Relaxed crystal structures

RbSrAs (Pnma), relaxed in r2SCAN+rVV10:
{"group": "Pnma", "cell": {"a": 8.955, "b": 5.252, "c": 8.96}, "sites": [["As", "4c", 0.2998, 0.25, 0.1022], ["Sr", "4c", 0.1492, 0.25, 0.4165], ["Rb", "4c", 0.013, 0.25, 0.8328]]}

SrBrCl (Pnma), relaxed in r2SCAN+rVV10:
{"group": "Pnma", "cell": {"a": 7.834, "b": 4.558, "c": 9.091}, "sites": [["Sr", "4c", 0.2668, 0.25, 0.1236], ["Cl", "4c", 0.1441, 0.25, 0.433], ["Br", "4c", 0.0274, 0.25, 0.8311]]}
